Relaxed crystal structures

LaRh3B (Pm-3m), relaxed in r2SCAN:
{"group": "Pm-3m", "cell": {"a": 4.258}, "sites": [["La", "1a", 0, 0, 0], ["B", "1b", 0.5, 0.5, 0.5], ["Rh", "3c", 0, 0.5, 0.5]]}

RuRh6B3 (P63mc), relaxed in r2SCAN:
{"group": "P6_3mc", "cell": {"a": 7.428, "c": 4.834}, "sites": [["Ru", "2b", "1/3", "2/3", 0.06], ["Rh", "6c", 0.1247, 0.8753, 0.211], ["Rh", "6c", 0.543, 0.457, 0.0634], ["B", "6c", 0.811, 0.189, 0.316]]}

Ru3Rh4B3 (P63mc), relaxed in r2SCAN:
{"group": "P6_3mc", "cell": {"a": 7.463, "c": 4.753}, "sites": [["Rh", "2b", "1/3", "2/3", 0.06], ["Ru", "6c", 0.1199, 0.8801, 0.2229], ["Rh", "6c", 0.5421, 0.4579, 0.0626], ["B", "6c", 0.8093, 0.1907, 0.3178]]}

Ru7B3 (P63mc), no spin, relaxed in r2SCAN:
{"group": "P6_3mc", "cell": {"a": 7.461, "c": 4.702}, "sites": [["Ru", "2b", "1/3", "2/3", 0.06], ["Ru", "6c", 0.1215, 0.8785, 0.2311], ["Ru", "6c", 0.543, 0.457, 0.0579], ["B", "6c", 0.8103, 0.1897, 0.3204]]}

Rh4B (Cmcm), relaxed in r2SCAN:
{"group": "Cmcm", "cell": {"a": 2.753, "b": 8.886, "c": 10.121}, "sites": [["Rh", "4a", 0, 0, 0], ["Rh", "8f", 0, 0.2729, 0.1142], ["Rh", "4c", 0, 0.5484, 0.25], ["B", "4c", 0, 0.868, 0.25]]}

Rh5PtB2 (Pmn21), relaxed in r2SCAN:
{"group": "Pmn2_1", "cell": {"a": 7.437, "b": 5.453, "c": 4.787}, "sites": [["Pt", "2a", 0, 0.7915, 0.8524], ["Rh", "2a", 0, 0.291, 0.6583], ["Rh", "4b", 0.1817, 0.9355, 0.3354], ["Rh", "4b", 0.1814, 0.4364, 0.1776], ["B", "2a", 0, 0.6382, 0.4382], ["B", "2a", 0, 0.1437, 0.0792]]}
